Relaxed structures: Fddd TiGe2(111) on C2/c GdNbO4(110)

4 cells of TiGe2(111) on 3 of GdNbO4(110), with [1-10] along [1-1-2]; the film is strained by +0.1% and −3.7% in the plane and +1.1% along its normal. The learned potential PET-MAD placed the film on the substrate, for up to three pairs of terminations. DFT then relaxed up to 6 Å on each side of the interface, with the rest of the substrate held and the rest of the film rigid, and the same atoms of each slab alone.

The interface (24 Gd, 48 Ge, 24 Nb, 96 O and 24 Ti atoms), relaxed in r2SCAN+rVV10:
216
Lattice="-7.4436 6.1138 0 -7.8414 -6.1138 0 0 0 44.8" pbc="T T F"
O -11.292 -0.032 6.954
O -6.197 -0.032 6.954
O -1.101 -0.032 6.954
Gd -12.741 -1.77 7.42
Gd -7.646 -1.77 7.42
Gd -2.551 -1.77 7.42
O -6.821 -3.855 7.531
O -9.169 2.259 7.531
O -4.074 2.259 7.531
O -9.285 -3.276 7.865
O -11.634 2.837 7.865
O -6.539 2.837 7.865
Nb -7.978 -5.205 8.201
Nb -10.327 0.909 8.201
Nb -5.232 0.909 8.201
O -14.074 -0.415 8.53
O -8.979 -0.415 8.53
O -3.884 -0.415 8.53
O -11.627 -1.724 9.206
O -6.532 -1.724 9.206
O -8.88 4.39 9.206
Nb -10.422 -3.182 9.376
Nb -5.327 -3.182 9.376
Nb -7.676 2.932 9.376
O -9.086 -5.058 9.791
O -11.434 1.056 9.791
O -6.339 1.056 9.791
O -6.493 -4.421 10.248
O -8.841 1.692 10.248
O -3.746 1.692 10.248
O -9.238 -2.451 10.601
O -4.143 -2.451 10.601
Gd -13.03 -0.452 10.648
Gd -7.935 -0.452 10.648
Gd -2.84 -0.452 10.648
O -6.491 3.663 10.601
Gd -8.106 -4.032 11.849
Gd -10.454 2.081 11.849
Gd -5.359 2.081 11.849
O -11.898 -2.061 11.884
O -6.803 -2.061 11.884
O -9.152 4.053 11.884
O -14.613 -0.102 12.282
O -9.518 -0.102 12.282
O -4.423 -0.102 12.282
O -12.065 0.532 12.588
O -6.97 0.533 12.588
O -1.875 0.532 12.588
Nb -10.668 -1.406 13.096
Nb -5.573 -1.406 13.096
Nb -7.922 4.708 13.096
O -9.475 -2.799 13.357
O -4.38 -2.799 13.357
O -6.728 3.314 13.357
O -6.966 -4.013 13.854
O -9.314 2.101 13.854
O -4.219 2.101 13.854
Nb -13.216 0.708 14.115
Nb -8.121 0.708 14.115
Nb -3.026 0.708 14.115
O -11.819 -1.231 14.623
O -6.724 -1.231 14.623
O -1.629 -1.231 14.623
O -14.366 -0.596 14.929
O -9.271 -0.596 14.929
O -4.176 -0.596 14.929
Gd -8.32 -2.781 15.38
O -12.022 1.371 15.368
O -6.927 1.371 15.368
O -1.832 1.371 15.368
Gd -10.668 3.333 15.38
Gd -5.573 3.333 15.38
O -7.165 -4.375 16.627
Gd -10.867 -0.223 16.614
Gd -5.772 -0.223 16.614
Gd -0.677 -0.223 16.614
O -9.513 1.738 16.627
O -4.418 1.738 16.627
O -9.915 -2.408 17.065
O -4.82 -2.408 17.065
O -7.169 3.706 17.065
O -12.463 -1.773 17.371
O -7.368 -1.773 17.371
O -9.716 4.34 17.371
Nb -5.971 -3.712 17.879
Nb -8.32 2.402 17.879
Nb -3.225 2.402 17.879
O -12.221 1.009 18.14
O -7.126 1.009 18.14
O -2.031 1.009 18.14
O -14.807 -0.205 18.637
O -9.712 -0.205 18.637
O -4.617 -0.205 18.637
Nb -8.519 -1.598 18.898
Nb -3.424 -1.598 18.898
Nb -5.772 4.516 18.898
O -7.122 -3.537 19.406
O -9.47 2.577 19.406
O -4.375 2.577 19.406
O -9.669 -2.902 19.712
O -4.574 -2.902 19.712
O -6.923 3.212 19.712
O -12.411 -0.934 20.138
O -7.315 -0.941 20.134
Gd -8.714 -5.09 20.156
O -2.236 -0.928 20.151
Gd -11.063 1.025 20.17
Gd -5.979 1.027 20.162
Gd -11.255 -2.525 21.397
Gd -6.174 -2.533 21.39
O -9.926 -0.567 21.43
O -4.828 -0.579 21.41
Gd -8.522 3.574 21.393
O -7.177 5.536 21.408
O -7.6 1.41 21.797
O -12.651 1.414 21.859
O -2.441 1.422 21.859
O -5.006 2.036 22.147
O -7.759 -4.083 22.181
O -10.126 2.051 22.216
Nb -13.855 0.134 22.675
Nb -3.647 0.134 22.655
Nb -8.764 0.168 22.696
O -12.67 -1.308 22.873
O -7.613 -1.322 22.885
O -2.507 -1.346 22.9
O -5.129 -2.582 23.498
O -7.473 3.528 23.501
O -10.193 -2.584 23.553
Nb -8.948 -4.002 23.701
Nb -11.339 2.106 23.727
Nb -6.155 2.157 23.703
O -7.643 -5.85 24.11
O -10.02 0.309 24.12
O -4.852 0.295 24.096
O -12.503 0.822 24.44
O -7.362 0.845 24.4
O -2.264 0.816 24.415
Gd -6.405 -1.183 24.725
Gd -11.567 -1.291 24.818
Gd -8.773 4.845 24.77
O -7.863 -3.171 25.044
O -5.138 3.005 24.958
O -10.449 3.016 25.181
Ge -7.344 -3.289 26.885
Ge -3.169 0.095 27.047
Ge -10.595 2.833 27.133
Ge -6.95 3.006 27.07
Ge -10.363 0.374 27.169
Ge -10.863 -3.537 27.581
Ge -14.455 -0.511 27.62
Ge -6.894 -0.684 27.739
Ti -12.881 1.438 28.096
Ti -9.222 -1.731 28.192
Ti -5.315 1.315 28.181
Ti -8.96 4.496 28.239
Ti -8.557 -4.785 28.954
Ti -12.327 -1.802 29.001
Ti -4.606 -1.756 28.992
Ti -8.38 1.274 29.017
Ge -6.943 -2.72 29.459
Ge -10.783 0.274 29.55
Ge -3.065 0.312 29.535
Ge -6.81 3.365 29.516
Ge -10.082 -2.858 30.324
Ge -13.788 0.231 30.283
Ge -9.862 3.228 30.266
Ge -6.15 0.215 30.366
Ge -8.49 -0.788 30.697
Ge -12.183 2.308 30.671
Ge -4.562 2.28 30.699
Ge -8.272 5.345 30.691
Ge -7.789 -3.842 31.66
Ge -11.526 -0.8 31.708
Ge -3.864 -0.798 31.694
Ge -7.599 2.259 31.685
Ti -6.221 -1.808 32.023
Ti -9.953 1.25 32.016
Ti -2.304 1.265 32.021
Ti -6.026 4.322 32.018
Ti -9.207 -1.828 32.983
Ti -12.929 1.229 32.983
Ti -5.286 1.228 32.983
Ti -9.008 4.285 32.983
Ge -7.84 -5.881 33.288
Ge -11.562 -2.824 33.288
Ge -3.919 -2.824 33.288
Ge -7.641 0.233 33.288
Ge -6.954 -2.884 34.302
Ge -10.676 0.172 34.302
Ge -3.033 0.173 34.302
Ge -6.755 3.229 34.302
Ge -9.306 -3.859 34.65
Ge -13.028 -0.802 34.65
Ge -5.386 -0.802 34.65
Ge -9.108 2.254 34.65
Ge -8.424 -0.867 35.482
Ge -12.146 2.19 35.482
Ge -4.503 2.19 35.482
Ge -8.225 5.247 35.482
Ti -7.049 -4.925 35.971
Ti -10.771 -1.869 35.971
Ti -3.128 -1.869 35.971
Ti -6.85 1.188 35.971
Ti -6.193 -1.913 36.849
Ti -9.914 1.144 36.849
Ti -2.272 1.144 36.849
Ti -5.994 4.201 36.849
Ge -8.498 -3.06 37.285
Ge -12.22 -0.003 37.285
Ge -4.578 -0.003 37.285
Ge -8.299 3.053 37.285
Ge -8.239 -0.523 37.959
Ge -11.961 2.533 37.959
Ge -4.318 2.533 37.959
Ge -8.04 5.59 37.959

The strained slab of Fddd TiGe2(111) alone (48 Ge and 24 Ti atoms), relaxed in r2SCAN+rVV10:
72
Lattice="-7.4436 6.1138 0 -7.8414 -6.1138 0 0 0 24" pbc="T T F"
Ge -7.09 -3.033 6.527
Ge -10.812 0.024 6.527
Ge -3.17 0.024 6.527
Ge -6.892 3.081 6.527
Ge -10.775 -3.578 7.168
Ge -14.497 -0.521 7.168
Ge -6.855 -0.521 7.168
Ge -10.576 2.535 7.168
Ti -9.18 -1.677 7.672
Ti -12.902 1.38 7.672
Ti -5.259 1.38 7.672
Ti -8.981 4.437 7.672
Ti -8.548 -4.805 8.515
Ti -12.27 -1.748 8.515
Ti -4.627 -1.748 8.515
Ti -8.349 1.309 8.515
Ge -6.968 -2.743 9
Ge -10.69 0.314 9
Ge -3.048 0.314 9
Ge -6.769 3.371 9
Ge -10.036 -2.825 9.835
Ge -13.758 0.232 9.835
Ge -6.116 0.232 9.835
Ge -9.838 3.289 9.835
Ge -8.442 -0.757 10.195
Ge -12.163 2.3 10.195
Ge -4.521 2.3 10.195
Ge -8.243 5.357 10.195
Ge -7.76 -3.833 11.195
Ge -11.482 -0.776 11.195
Ge -3.839 -0.776 11.195
Ge -7.561 2.281 11.195
Ti -6.189 -1.781 11.52
Ti -9.911 1.276 11.52
Ti -2.268 1.276 11.52
Ti -5.99 4.333 11.52
Ti -9.167 -1.804 12.489
Ti -12.889 1.252 12.489
Ti -5.246 1.252 12.489
Ti -8.968 4.309 12.489
Ge -7.8 -5.857 12.793
Ge -11.521 -2.8 12.793
Ge -3.879 -2.8 12.793
Ge -7.601 0.257 12.793
Ge -6.914 -2.861 13.807
Ge -10.636 0.196 13.807
Ge -2.993 0.196 13.807
Ge -6.715 3.253 13.807
Ge -9.266 -3.835 14.156
Ge -12.988 -0.778 14.156
Ge -5.346 -0.778 14.156
Ge -9.067 2.278 14.156
Ge -8.384 -0.843 14.988
Ge -12.106 2.214 14.988
Ge -4.463 2.214 14.988
Ge -8.185 5.271 14.988
Ti -7.009 -4.901 15.476
Ti -10.73 -1.845 15.476
Ti -3.088 -1.845 15.476
Ti -6.81 1.212 15.476
Ti -6.152 -1.889 16.354
Ti -9.874 1.168 16.354
Ti -2.232 1.168 16.354
Ti -5.954 4.224 16.354
Ge -8.458 -3.036 16.79
Ge -12.18 0.021 16.79
Ge -4.537 0.02 16.79
Ge -8.259 3.077 16.79
Ge -8.199 -0.5 17.464
Ge -11.921 2.557 17.464
Ge -4.278 2.557 17.464
Ge -8 5.614 17.464
